Relaxed point defects in BaSm2WON4 (I4/mcm)

Each is one defect in a periodic cell, named by the atoms that it adds and removes. Nearby atoms may have rearranged, and its site needn't be the most stable one. Unless it was free, the lattice is the bulk crystal's, which may come from another functional.

Ba in place of one O atom (Ba9N32O7Sm16W8, charge +2, atomic moments summing to 1.4 μB), relaxed in r2SCAN:
72
Lattice="-6.9635 -6.9635 0 6.9635 -6.9635 0 0 0 11.3962" pbc="T T T"
Sm -2.2 -8.05 -0.001
N -0.865 -2.382 1.543
N 0.885 -11.536 1.553
N -1.014 -9.415 1.615
N 2.45 -7.977 1.613
N -4.593 -7.824 1.55
N 4.6 -6.092 1.561
N -2.444 -5.943 1.621
N 1.015 -4.519 1.618
W -0.011 -10.467 2.829
W 3.512 -6.98 2.824
W -3.508 -6.948 2.825
W 0.018 -3.454 2.825
Ba -3.479 -10.444 2.903
Ba 0.001 -6.967 2.902
Ba -3.479 -3.478 2.907
Ba -6.959 -6.963 3.175
N -2.542 -7.991 4.048
N -1.029 -11.405 4.078
N 1.03 -9.51 4.059
N 4.45 -8.002 4.06
N -4.438 -5.927 4.074
N 2.546 -5.944 4.058
N -1.01 -4.42 4.067
N 1.042 -2.52 4.067
Sm 1.271 -11.6 5.694
Sm -1.234 -9.213 5.695
Sm -4.637 -8.243 5.688
Sm 2.248 -8.201 5.689
O 0 -6.963 5.691
Sm -2.245 -5.725 5.695
Sm 4.64 -5.684 5.694
Sm 1.236 -4.717 5.689
O -3.481 -3.482 5.691
O 3.483 -3.484 5.691
Sm -1.269 -2.327 5.688
O -0.002 -0.001 5.693
N -1.038 -11.41 7.316
N 1.011 -9.506 7.315
N -2.546 -7.986 7.324
N 4.439 -8.003 7.311
N -4.448 -5.926 7.322
N 2.541 -5.94 7.338
N -1.029 -4.415 7.326
N 1.034 -2.524 7.306
Ba -0.002 -0.001 8.21
Ba -0.002 -6.962 8.481
Ba -3.482 -3.488 8.476
Ba 3.482 -3.487 8.479
W -0.015 -10.473 8.558
W -3.511 -6.95 8.558
W 3.509 -6.982 8.559
W 0.014 -3.459 8.555
N 0.873 -11.538 9.842
N -1.014 -9.409 9.764
N 2.448 -7.992 9.763
N -4.6 -7.837 9.822
N 4.593 -6.102 9.834
N -2.447 -5.958 9.769
N 1.015 -4.513 9.771
N -0.876 -2.383 9.829
Sm -1.464 -11.296 11.388
O -3.479 -10.437 11.39
Sm 1.092 -9.201 11.393
Sm 4.321 -8.415 11.391
O 0.002 -6.968 11.39
Sm 2.19 -5.883 11.384
Sm -4.325 -5.513 11.389
Sm -1.106 -4.722 11.386
O -3.455 -3.495 11.389
Sm 1.459 -2.633 11.391
Ba -0.001 0 11.389

Ba in place of one O atom (Ba9N32O7Sm16W8, charge +1, atomic moments summing to 0.7 μB), loosely relaxed in r2SCAN:
72
Lattice="-6.9635 -6.9635 0 6.9635 -6.9635 0 0 0 11.3962" pbc="T T T"
N 0.881 -11.539 1.548
N -4.594 -7.821 1.545
N -0.863 -2.379 1.541
N -1.011 -9.409 1.614
N 2.447 -7.98 1.617
N 4.6 -6.099 1.553
N -2.443 -5.944 1.622
N 1.014 -4.518 1.614
W -0.013 -10.467 2.826
W 3.511 -6.983 2.825
W -3.508 -6.948 2.827
W 0.02 -3.45 2.824
Ba -3.478 -10.442 2.901
Ba 3.485 -10.44 2.91
Ba 0.001 -6.97 2.903
Ba -6.957 -6.963 3.181
N -1.025 -11.403 4.086
N 1.027 -9.512 4.064
N -2.544 -7.992 4.051
N 4.449 -8.001 4.067
N -4.436 -5.93 4.082
N 2.548 -5.948 4.066
N -1.005 -4.412 4.077
N 1.045 -2.519 4.072
Sm 1.257 -11.59 5.692
Sm -1.226 -9.224 5.699
Sm -4.625 -8.233 5.691
Sm 2.255 -8.193 5.691
O 0 -6.963 5.691
Sm -2.253 -5.735 5.694
Sm 4.628 -5.694 5.691
Sm 1.227 -4.705 5.685
O -3.481 -3.482 5.691
O 3.483 -3.484 5.69
Sm -1.256 -2.338 5.689
O -0.002 -0.002 5.693
N -1.041 -11.41 7.312
N 1.004 -9.514 7.305
N -2.549 -7.983 7.317
N 4.437 -8 7.302
N -4.448 -5.928 7.316
N 2.543 -5.939 7.333
N -1.027 -4.413 7.321
N 1.03 -2.527 7.297
Ba 6.96 -6.965 8.204
Ba -0.002 -6.959 8.48
Ba -3.483 -3.488 8.472
Ba 3.481 -3.489 8.48
W -0.018 -10.476 8.56
W 3.508 -6.982 8.556
W -3.51 -6.947 8.558
W 0.016 -3.46 8.557
N 0.872 -11.542 9.844
N -1.013 -9.41 9.769
N 2.446 -7.99 9.762
N -4.599 -7.83 9.83
N 4.594 -6.106 9.839
N -2.444 -5.955 9.766
N 1.013 -4.519 9.771
N -0.872 -2.381 9.833
Sm -1.459 -11.294 11.39
O -3.479 -10.437 11.39
Sm 1.089 -9.207 11.389
Sm 4.313 -8.402 11.388
Sm -2.202 -8.044 11.393
O 0.002 -6.968 11.389
Sm 2.193 -5.888 11.387
Sm -4.315 -5.524 11.392
Sm -1.101 -4.717 11.39
O -3.454 -3.494 11.389
Sm 1.454 -2.635 11.39
Ba 0 0 11.389

Ba in place of one N atom (Ba9N31O8Sm16W8, charge +3), loosely relaxed in r2SCAN:
72
Lattice="-6.9635 -6.9635 0 6.9635 -6.9635 0 0 0 11.3962" pbc="T T T"
Sm -1.304 -11.757 0.018
Sm -2.265 -8.254 0.01
Sm -4.767 -5.742 0
Sm -1.228 -4.72 0.04
O 3.328 -10.236 0.158
O 0.207 -7.108 0.159
N 4.202 -6.235 1.389
N 0.937 -11.522 1.6
N -1.061 -9.53 1.58
N -4.493 -7.974 1.569
N 0.967 -4.518 1.647
N -1.036 -2.52 1.646
N -2.491 -5.97 1.68
Ba 2.174 -8.265 1.789
W -0.009 -10.46 2.805
W -3.529 -7.009 2.842
Ba -3.502 -10.397 2.867
Ba -6.914 -6.989 2.872
W 0.021 -3.463 2.861
Ba -0.232 -6.819 3.038
Ba -3.331 -3.716 3.043
W 3.854 -6.593 3.259
N 1.088 -9.363 3.92
N 1.044 -2.449 4.039
N -0.951 -11.399 4.082
N -2.53 -8.006 4.053
N -4.523 -6.017 4.063
N -0.955 -4.446 4.141
N 4.4 -8.068 4.166
N 2.381 -6.039 4.165
Sm 1.267 -11.705 5.698
Sm -1.263 -9.185 5.686
Sm -4.725 -8.208 5.71
Sm 2.248 -8.192 5.694
O -0.088 -7.002 5.73
O -3.518 -3.576 5.733
O 3.449 -3.485 5.714
Sm -1.209 -2.238 5.745
O -0.008 -0.036 5.715
Sm -2.257 -5.739 5.801
Sm 1.246 -4.685 5.754
Sm 4.755 -5.695 5.868
N -0.929 -11.37 7.152
N -2.483 -7.951 7.342
N 4.471 -7.982 7.34
N -4.47 -5.97 7.347
N 2.473 -5.984 7.332
N -1.011 -4.49 7.337
N 0.982 -2.496 7.304
N 1.041 -9.403 7.387
W -0.024 -10.465 8.461
Ba -3.496 -10.418 8.509
Ba -6.933 -6.975 8.514
Ba -0.005 -6.938 8.526
Ba -3.461 -3.49 8.531
W -0.006 -3.485 8.533
W -3.471 -6.956 8.575
W 3.493 -6.956 8.558
N 4.563 -5.886 9.625
N 0.98 -11.462 9.7
N -1.025 -9.452 9.688
N -4.493 -7.983 9.746
N 0.98 -4.482 9.749
N -0.996 -2.497 9.757
N 2.565 -7.885 9.918
N -2.485 -5.973 9.854
Sm 1.058 -9.378 10.928
Sm 4.868 -8.195 11.304
Sm 2.255 -5.572 11.295
O 3.464 -3.484 11.382
Sm 1.253 -2.223 11.372
O -0.001 -0.015 11.387

Ba in place of one N atom (Ba9N31O8Sm16W8, charge +5), loosely relaxed in r2SCAN:
72
Lattice="-6.9635 -6.9635 0 6.9635 -6.9635 0 0 0 11.3962" pbc="T T T"
O 0.006 -13.919 -0.001
Sm -1.202 -4.692 0.05
O 3.283 -10.098 0.266
O 0.365 -7.142 0.273
N 4.064 -6.373 1.371
N -4.466 -7.939 1.511
N 0.93 -11.505 1.629
N -1.009 -9.527 1.592
N 0.922 -4.53 1.627
N -1.073 -2.564 1.646
N -2.474 -5.948 1.701
Ba 2.203 -8.263 2.102
W -0.169 -10.624 2.789
W -3.519 -7.002 2.835
Ba 3.327 -3.327 2.77
Ba 0.151 -0.158 2.786
W -0.012 -3.491 2.859
Ba -0.291 -6.824 3.038
Ba -3.344 -3.767 3.046
W 4.175 -6.263 3.236
N -1.43 -11.869 3.682
N -2.542 -8.027 4.033
N 4.489 -7.888 4.041
N 2.545 -5.947 4.03
N 1.028 -2.458 4.018
N 0.815 -9.644 4.085
N -4.529 -6.038 4.067
N -0.966 -4.459 4.161
O -0.007 -13.909 5.727
Sm 1.332 -11.716 5.748
O 3.441 -10.464 5.713
O -3.489 -10.429 5.722
Sm -1.281 -9.126 5.731
Sm -4.724 -8.207 5.706
Sm 2.253 -8.177 5.733
O -0.018 -7.028 5.708
Sm 1.313 -4.666 5.706
Sm -1.209 -2.195 5.705
Sm -2.227 -5.719 5.827
Sm 4.79 -5.699 6.014
N -0.868 -11.299 7.109
N 0.957 -2.512 7.247
N 4.464 -7.975 7.317
N 2.484 -6 7.302
N -2.444 -7.9 7.352
N -4.425 -5.92 7.379
N -1.041 -4.517 7.383
N 1.104 -9.348 7.459
Ba -3.495 -10.407 8.509
W 0.018 -10.421 8.488
Ba -6.915 -6.977 8.518
Ba 0.011 -6.926 8.538
Ba -3.451 -3.477 8.55
W -0.009 -3.488 8.514
W 3.488 -6.962 8.552
W -3.453 -6.938 8.592
N 4.574 -5.876 9.585
N 0.972 -11.445 9.742
N -1.005 -9.433 9.71
N -4.504 -7.997 9.711
N 0.988 -4.472 9.736
N -0.989 -2.504 9.759
N 2.571 -7.88 9.912
N -2.508 -5.992 9.925
Sm 1.104 -9.329 11.039
Sm -1.294 -11.759 11.318
Sm 4.813 -8.246 11.301
Sm 2.206 -5.626 11.287
Sm 1.241 -2.235 11.316
O -3.459 -10.433 11.392
Sm -2.301 -8.278 11.388
Sm -4.781 -5.772 11.38

Sm in place of one O atom (Ba8N32O7Sm17W8, charge +1), loosely relaxed in r2SCAN:
72
Lattice="-6.9635 -6.9635 0 6.9635 -6.9635 0 0 0 11.3962" pbc="T T T"
Sm 6.954 -6.962 0.002
N 0.785 -11.631 1.524
N -4.698 -7.726 1.523
N 4.715 -6.206 1.528
N -0.766 -2.283 1.516
N -1 -9.41 1.623
N 2.45 -7.959 1.625
N -2.447 -5.958 1.629
N 1.001 -4.517 1.625
W -0.019 -10.493 2.818
W 3.547 -6.987 2.814
W -3.537 -6.945 2.816
W 0.024 -3.422 2.815
Ba -3.479 -10.439 2.875
Ba 3.483 -10.443 2.885
Ba 0.003 -6.968 2.905
Ba -6.955 -6.962 3.167
N 1.054 -9.552 4.048
N -2.585 -8.019 4.036
N -1.056 -11.384 4.081
N 4.43 -8.034 4.064
N -4.418 -5.903 4.08
N 2.596 -5.92 4.051
N -1.033 -4.373 4.061
N 1.071 -2.534 4.066
O 0 -13.926 5.695
Sm 1.26 -11.587 5.693
Sm -1.26 -9.224 5.698
Sm -4.622 -8.238 5.691
Sm 2.264 -8.228 5.688
O 0.004 -6.963 5.689
Sm -2.261 -5.7 5.693
Sm 4.626 -5.692 5.693
Sm 1.265 -4.703 5.684
O -3.48 -3.483 5.692
O 3.482 -3.482 5.692
Sm -1.258 -2.343 5.69
N -1.071 -11.394 7.319
N 1.034 -9.557 7.319
N -2.589 -8.003 7.326
N 4.42 -8.027 7.305
N -4.432 -5.897 7.323
N 2.588 -5.909 7.346
N -1.053 -4.377 7.335
N 1.055 -2.542 7.303
Ba -0.005 -0.003 8.225
Ba 0.002 -6.959 8.474
Ba -3.482 -3.486 8.501
Ba 3.48 -3.487 8.51
W -0.024 -10.504 8.568
W 3.541 -6.984 8.567
W -3.539 -6.942 8.568
W 0.019 -3.436 8.564
N -1.001 -9.409 9.757
N 2.449 -7.972 9.751
N -2.445 -5.969 9.759
N 1.001 -4.518 9.76
N 0.768 -11.642 9.868
N -4.695 -7.738 9.852
N 4.7 -6.205 9.863
N -0.786 -2.3 9.857
Sm -1.384 -11.319 11.391
Sm 1.16 -9.183 11.393
Sm 4.347 -8.34 11.39
Sm -2.181 -8.101 11.391
O 0.003 -6.966 11.389
Sm 2.174 -5.826 11.385
Sm -4.354 -5.589 11.39
Sm -1.164 -4.738 11.386
O -3.475 -3.488 11.391
O 3.481 -3.481 11.392
Sm 1.384 -2.606 11.388

Sm in place of one O atom (Ba8N32O7Sm17W8, charge +3, atomic moments summing to 1.6 μB), loosely relaxed in r2SCAN:
72
Lattice="-6.9635 -6.9635 0 6.9635 -6.9635 0 0 0 11.3962" pbc="T T T"
Sm 1.127 -9.153 -0.001
Sm 6.938 -6.964 0.02
N 0.762 -11.656 1.523
N -4.69 -7.718 1.52
N 4.715 -6.217 1.522
N -0.755 -2.272 1.521
N -0.998 -9.412 1.618
N 2.451 -7.958 1.617
N -2.447 -5.955 1.623
N 1.002 -4.519 1.619
W -0.022 -10.503 2.813
W 3.546 -6.988 2.812
W -3.535 -6.939 2.814
W 0.027 -3.424 2.813
Ba -3.479 -10.441 2.877
Ba 0.004 -6.968 2.915
Ba -3.479 -3.479 2.879
Ba -6.954 -6.966 3.18
N 1.055 -9.559 4.03
N -2.587 -8.013 4.03
N 2.595 -5.916 4.036
N -1.038 -4.375 4.041
N -1.069 -11.388 4.064
N 4.425 -8.039 4.056
N -4.419 -5.89 4.063
N 1.081 -2.541 4.053
O 0 -13.925 5.7
Sm 1.283 -11.601 5.697
Sm -1.277 -9.213 5.689
Sm -4.634 -8.248 5.688
Sm 2.253 -8.243 5.683
O 0.005 -6.962 5.686
Sm -2.248 -5.685 5.695
Sm 4.637 -5.68 5.7
Sm 1.283 -4.716 5.689
O -3.48 -3.483 5.692
O 3.482 -3.481 5.693
Sm -1.281 -2.329 5.692
N -1.081 -11.388 7.336
N 1.037 -9.551 7.333
N -2.583 -8.009 7.336
N 4.424 -8.039 7.325
N -4.424 -5.893 7.331
N -1.054 -4.371 7.349
N 1.069 -2.539 7.322
N 2.591 -5.917 7.351
Ba -6.961 -6.962 8.229
Ba 0.001 -6.957 8.461
Ba -3.486 -3.488 8.503
Ba 3.479 -3.486 8.507
W -0.026 -10.496 8.568
W 3.537 -6.99 8.569
W -3.531 -6.943 8.566
W 0.021 -3.428 8.569
N -1.003 -9.401 9.761
N 2.445 -7.979 9.756
N -2.442 -5.971 9.764
N 0.999 -4.517 9.762
N 0.763 -11.637 9.862
N -4.679 -7.737 9.854
N 4.687 -6.212 9.87
N -0.768 -2.281 9.86
Sm -1.414 -11.333 11.382
O -3.482 -10.44 11.392
Sm 4.361 -8.376 11.39
Sm -2.182 -8.093 11.393
O 0.004 -6.966 11.389
Sm 2.172 -5.832 11.382
Sm -4.382 -5.564 11.385
Sm -1.14 -4.766 11.383
O -3.47 -3.497 11.391
Sm 1.411 -2.584 11.391

Sm in place of one O atom (Ba8N32O7Sm17W8, charge +5), loosely relaxed in r2SCAN:
72
Lattice="-6.9635 -6.9635 0 6.9635 -6.9635 0 0 0 11.3962" pbc="T T T"
Sm 1.095 -9.121 0.026
Sm -2.192 -8.067 0.035
Sm 2.185 -5.837 0.011
Sm -1.117 -4.792 0.014
Sm -1.465 -11.341 0.088
Sm 4.383 -8.437 0.089
Sm -4.408 -5.512 0.078
Sm 1.443 -2.56 0.086
N 0.826 -11.492 1.511
N -4.51 -7.797 1.498
N 4.545 -6.156 1.482
N -0.808 -2.437 1.477
N -1.04 -9.371 1.64
N 2.402 -7.995 1.651
N -2.4 -5.93 1.655
N 1.035 -4.568 1.661
W -0.028 -10.439 2.835
W 3.485 -6.987 2.826
W -3.472 -6.943 2.837
W 0.018 -3.488 2.829
Ba 3.474 -10.448 2.895
Ba 3.473 -3.479 2.897
Ba 0.005 -0.004 2.943
Ba 0.005 -6.964 2.97
N -1.083 -11.423 3.972
N 4.454 -8.047 3.969
N -4.447 -5.89 3.989
N 1.072 -2.519 3.982
N 1.002 -9.527 4.117
N -2.553 -7.972 4.114
N 2.567 -5.956 4.109
N -1.01 -4.411 4.11
O -0.003 -13.916 5.488
Sm 1.319 -11.592 5.633
Sm -4.624 -8.291 5.624
Sm 4.628 -5.644 5.632
Sm -1.331 -2.345 5.624
O 3.475 -10.445 5.677
Sm 2.225 -8.224 5.743
Sm 1.259 -4.736 5.743
O 3.478 -3.486 5.677
Sm -1.262 -9.195 5.751
O 0.002 -6.966 5.766
Sm -2.239 -5.704 5.751
N -1.079 -11.356 7.273
N 4.393 -8.039 7.268
N -4.404 -5.885 7.283
N 1.069 -2.56 7.274
N 1.039 -9.54 7.448
N -2.6 -8.017 7.437
N 2.573 -5.922 7.44
N -1.059 -4.373 7.437
Ba 6.961 -6.963 7.848
Ba 3.475 -10.449 8.523
Ba -0.01 -6.961 8.523
Ba 3.476 -3.489 8.521
W -0.036 -10.555 8.587
W 3.586 -6.994 8.578
W -3.606 -6.939 8.587
W 0.019 -3.366 8.579
N 0.723 -11.802 9.834
N -0.987 -9.488 9.813
N 2.528 -7.941 9.82
N -4.866 -7.688 9.825
N 4.832 -6.212 9.807
N -2.536 -6.002 9.819
N 0.959 -4.424 9.825
N -0.753 -2.108 9.801
Sm 6.918 -6.953 10.7
O -0.007 -6.964 11.389
O -3.466 -3.501 11.382
O 3.458 -3.507 11.38

Sm in place of one O atom (Ba8N32O7Sm17W8, charge +2, atomic moments summing to 0.9 μB), loosely relaxed in r2SCAN:
72
Lattice="-6.9635 -6.9635 0 6.9635 -6.9635 0 0 0 11.3962" pbc="T T T"
Sm 6.958 -6.964 0.001
N 0.777 -11.647 1.526
N -4.688 -7.723 1.521
N 4.707 -6.211 1.525
N -0.763 -2.281 1.521
N -0.994 -9.407 1.617
N 2.449 -7.962 1.621
N -2.447 -5.953 1.626
N 1.003 -4.52 1.617
W -0.021 -10.499 2.813
W 3.542 -6.99 2.815
W -3.533 -6.939 2.819
W 0.029 -3.424 2.813
Ba -3.478 -10.441 2.876
Ba 0.003 -6.97 2.918
Ba -3.478 -3.479 2.885
Ba -6.955 -6.965 3.174
N 1.051 -9.556 4.038
N -2.585 -8.015 4.035
N -1.06 -11.389 4.072
N 4.426 -8.034 4.061
N -4.419 -5.899 4.074
N 2.594 -5.922 4.05
N -1.03 -4.37 4.053
N 1.08 -2.537 4.056
O -0.001 -13.925 5.694
Sm 1.268 -11.593 5.694
Sm -1.269 -9.222 5.696
Sm -4.626 -8.237 5.69
Sm 2.259 -8.234 5.687
O 0.003 -6.964 5.689
Sm -2.257 -5.693 5.695
Sm 4.629 -5.691 5.695
Sm 1.273 -4.707 5.686
O -3.481 -3.483 5.691
O 3.481 -3.481 5.692
Sm -1.266 -2.336 5.691
N -1.079 -11.392 7.33
N 1.03 -9.557 7.328
N -2.588 -8.003 7.328
N 4.422 -8.031 7.311
N -4.427 -5.895 7.324
N 2.588 -5.914 7.348
N -1.051 -4.372 7.344
N 1.059 -2.539 7.312
Ba 6.96 -6.965 8.216
Ba -0.001 -6.958 8.462
Ba -3.485 -3.486 8.499
Ba 3.479 -3.487 8.507
W -0.028 -10.503 8.57
W 3.536 -6.989 8.565
W -3.536 -6.939 8.567
W 0.021 -3.43 8.57
N -1.003 -9.406 9.764
N 2.448 -7.977 9.756
N -2.445 -5.967 9.762
N 0.995 -4.522 9.765
N 0.766 -11.643 9.863
N -4.691 -7.729 9.856
N 4.691 -6.208 9.865
N -0.778 -2.285 9.857
Sm -1.41 -11.337 11.385
Sm 1.138 -9.169 11.392
Sm 4.36 -8.357 11.39
Sm -2.172 -8.091 11.391
O 0.003 -6.965 11.389
Sm 2.168 -5.837 11.385
Sm -4.365 -5.574 11.39
Sm -1.144 -4.754 11.387
O -3.475 -3.488 11.391
O 3.482 -3.481 11.391
Sm 1.409 -2.587 11.392

Sm in place of one O atom (Ba8N32O7Sm17W8, charge +4, atomic moments summing to 0.8 μB), loosely relaxed in r2SCAN:
72
Lattice="-6.9635 -6.9635 0 6.9635 -6.9635 0 0 0 11.3962" pbc="T T T"
Sm 1.12 -9.15 -0.001
Sm 6.942 -6.965 0.062
N 0.743 -11.669 1.508
N -4.699 -7.698 1.501
N 4.726 -6.234 1.508
N -0.736 -2.262 1.505
N -1.004 -9.424 1.615
N 2.459 -7.962 1.614
N -2.453 -5.951 1.622
N 1.006 -4.514 1.619
W -0.025 -10.511 2.809
W 3.553 -6.987 2.808
W -3.542 -6.937 2.809
W 0.027 -3.42 2.809
Ba -3.481 -10.442 2.879
Ba 0.004 -6.965 2.914
Ba -3.479 -3.481 2.879
Ba -6.957 -6.967 3.189
N 1.053 -9.563 4.019
N -2.591 -8.009 4.021
N 4.428 -8.042 4.048
N 2.599 -5.916 4.024
N -1.039 -4.375 4.028
N 1.082 -2.537 4.047
N -1.076 -11.395 4.052
N -4.425 -5.886 4.054
Sm 1.29 -11.606 5.7
Sm -1.285 -9.203 5.686
Sm -4.64 -8.254 5.69
Sm 2.243 -8.252 5.681
O 0.005 -6.961 5.683
O 6.963 -6.962 5.705
Sm -2.24 -5.676 5.694
Sm 4.645 -5.676 5.703
Sm 1.291 -4.724 5.689
O -3.481 -3.482 5.691
O 3.482 -3.482 5.692
Sm -1.288 -2.325 5.694
N -1.08 -11.39 7.343
N 1.038 -9.548 7.342
N -2.584 -8.009 7.344
N 4.428 -8.043 7.335
N -4.426 -5.89 7.34
N 1.074 -2.534 7.333
N 2.593 -5.92 7.355
N -1.053 -4.369 7.355
Ba -6.96 -6.96 8.246
Ba 0.001 -6.959 8.458
Ba -3.486 -3.487 8.501
Ba 3.479 -3.483 8.5
W -0.026 -10.495 8.57
W 3.538 -6.992 8.572
W -3.533 -6.944 8.569
W 0.022 -3.425 8.57
N -1.009 -9.403 9.76
N 2.447 -7.983 9.758
N -2.445 -5.968 9.766
N 1.005 -4.511 9.764
N 0.749 -11.637 9.877
N -4.682 -7.723 9.867
N 4.687 -6.228 9.884
N -0.75 -2.276 9.874
Sm -1.434 -11.333 11.377
O -3.482 -10.442 11.391
Sm 4.367 -8.396 11.386
Sm -2.183 -8.082 11.394
O 0.004 -6.966 11.389
Sm 2.17 -5.842 11.381
Sm -4.383 -5.541 11.378
Sm -1.134 -4.77 11.381
O -3.469 -3.496 11.39
Sm 1.431 -2.586 11.387

Sm in place of one N atom (Ba8N31O8Sm17W8, charge +2), loosely relaxed in r2SCAN:
72
Lattice="-6.9635 -6.9635 0 6.9635 -6.9635 0 0 0 11.3962" pbc="T T T"
Sm -2.355 -8.314 0.007
Sm -1.011 -4.827 0.002
Sm 1.25 -2.263 0.01
O 0.422 -7.104 0.307
O 3.098 -9.545 0.577
N 4.4 -6.114 1.434
N 0.841 -11.694 1.612
N -1.041 -9.54 1.576
N -4.491 -7.966 1.569
N 1.005 -4.441 1.602
N -2.492 -5.932 1.66
N -0.987 -2.474 1.654
Sm 1.738 -8.476 1.911
W -0.024 -10.544 2.781
W -3.528 -6.963 2.835
Ba -3.478 -10.416 2.871
W 0.055 -3.431 2.859
Ba -0.004 -0.03 2.92
W 3.607 -6.791 3.042
Ba -3.296 -3.585 3.039
Ba -0.238 -6.723 3.084
N 1.025 -9.479 4
N -2.522 -7.954 4.048
N -0.981 -11.409 4.143
N -4.481 -5.952 4.071
N 2.371 -5.935 4.07
N -0.95 -4.406 4.128
N 1.069 -2.443 4.066
N 4.555 -7.864 4.233
Sm -1.245 -9.219 5.648
Sm 2.245 -8.239 5.621
Sm 1.203 -11.702 5.689
O 3.469 -10.455 5.733
Sm -4.709 -8.181 5.726
O -6.829 -7.016 5.731
O -0.064 -7.017 5.7
Sm 4.679 -5.713 5.723
Sm 1.272 -4.644 5.748
O 3.448 -3.506 5.69
Sm -1.155 -2.18 5.733
Sm -2.289 -5.715 5.774
N 2.539 -5.963 7.246
N -0.986 -11.535 7.254
N 0.946 -9.504 7.257
N -2.491 -7.956 7.308
N -0.992 -4.517 7.332
N 4.58 -7.969 7.375
N -4.415 -5.931 7.369
N 0.984 -2.505 7.366
Ba 0.025 -6.968 8.389
W -0.059 -10.512 8.456
Ba -6.925 -6.991 8.514
W 3.535 -6.929 8.498
Ba -3.47 -3.476 8.457
Ba 3.458 -3.477 8.509
W -3.434 -6.96 8.579
W -0.017 -3.541 8.57
N 0.989 -11.441 9.729
N -1.069 -9.448 9.654
N 2.497 -7.934 9.652
N 4.518 -5.929 9.73
N 0.966 -4.604 9.749
N -4.467 -7.99 9.755
N -2.412 -6.023 9.862
N -1.068 -2.689 9.869
Sm 1.056 -9.202 10.809
O 0.087 -0.09 11.33
Sm -1.251 -11.695 11.39
O -3.494 -10.4 11.378
Sm 4.849 -8.14 11.359
Sm -4.889 -5.887 11.385
Sm 2.374 -5.656 11.378

Sm in place of one N atom (Ba8N31O8Sm17W8, charge +4), loosely relaxed in r2SCAN:
72
Lattice="-6.9635 -6.9635 0 6.9635 -6.9635 0 0 0 11.3962" pbc="T T T"
Sm -1.278 -11.751 0.006
Sm 1.22 -2.26 0.016
O 0.814 -7.196 0.534
O 3.208 -9.574 0.57
N 4.207 -6.234 1.4
N -1.084 -9.573 1.534
N 0.904 -11.552 1.566
N -4.515 -7.983 1.565
N -2.505 -5.97 1.627
N 1.014 -4.437 1.606
N -0.958 -2.474 1.612
Sm 2.193 -8.202 1.964
W 0.013 -10.443 2.766
W -3.524 -6.998 2.822
Ba -3.49 -10.387 2.89
Ba -6.907 -6.98 2.902
W 0.05 -3.435 2.85
Ba -0.243 -6.778 3.021
Ba -3.298 -3.7 3.02
W 3.865 -6.581 3.255
N 1.168 -9.281 3.727
N -2.519 -7.986 4.031
N -4.502 -6.002 4.049
N -0.875 -11.329 4.144
N 2.36 -6.057 4.128
N -0.94 -4.43 4.118
N 1.057 -2.439 4.06
N 4.403 -8.064 4.156
Sm 1.265 -11.722 5.705
Sm -1.28 -9.184 5.69
Sm -4.721 -8.201 5.734
Sm 2.241 -8.201 5.668
O -0.104 -7.041 5.704
Sm 1.26 -4.666 5.732
O -3.552 -3.585 5.709
O 3.461 -3.49 5.706
Sm -1.182 -2.23 5.73
O 0.003 -0.026 5.711
Sm -2.265 -5.743 5.755
Sm 4.773 -5.679 5.878
N 0.917 -9.526 7.155
N -2.512 -7.967 7.339
N 4.502 -7.976 7.307
N 2.495 -5.975 7.273
N -1.016 -4.495 7.294
N 0.974 -2.509 7.344
N -1.047 -11.498 7.399
N -4.485 -5.99 7.355
Ba 3.468 -10.456 8.434
Ba -0.003 -6.976 8.424
W -0.016 -10.459 8.474
W 3.468 -6.987 8.508
W -0.046 -3.53 8.535
Ba 3.456 -3.474 8.508
Ba 0.016 -0.026 8.515
W -3.47 -6.957 8.58
N 2.404 -8.048 9.575
N 1.028 -11.412 9.725
N -0.984 -9.4 9.697
N -4.499 -7.988 9.757
N 4.458 -5.993 9.77
N 0.857 -4.605 9.762
N -1.105 -2.649 9.802
N -2.485 -5.979 9.876
Sm 1.057 -9.367 11.05
Sm 4.875 -8.119 11.29
Sm 2.338 -5.564 11.274
O -3.517 -10.392 11.357
Sm -2.414 -8.346 11.383
O -6.918 -6.981 11.36
Sm -4.854 -5.896 11.374
Sm -1.135 -4.664 11.377
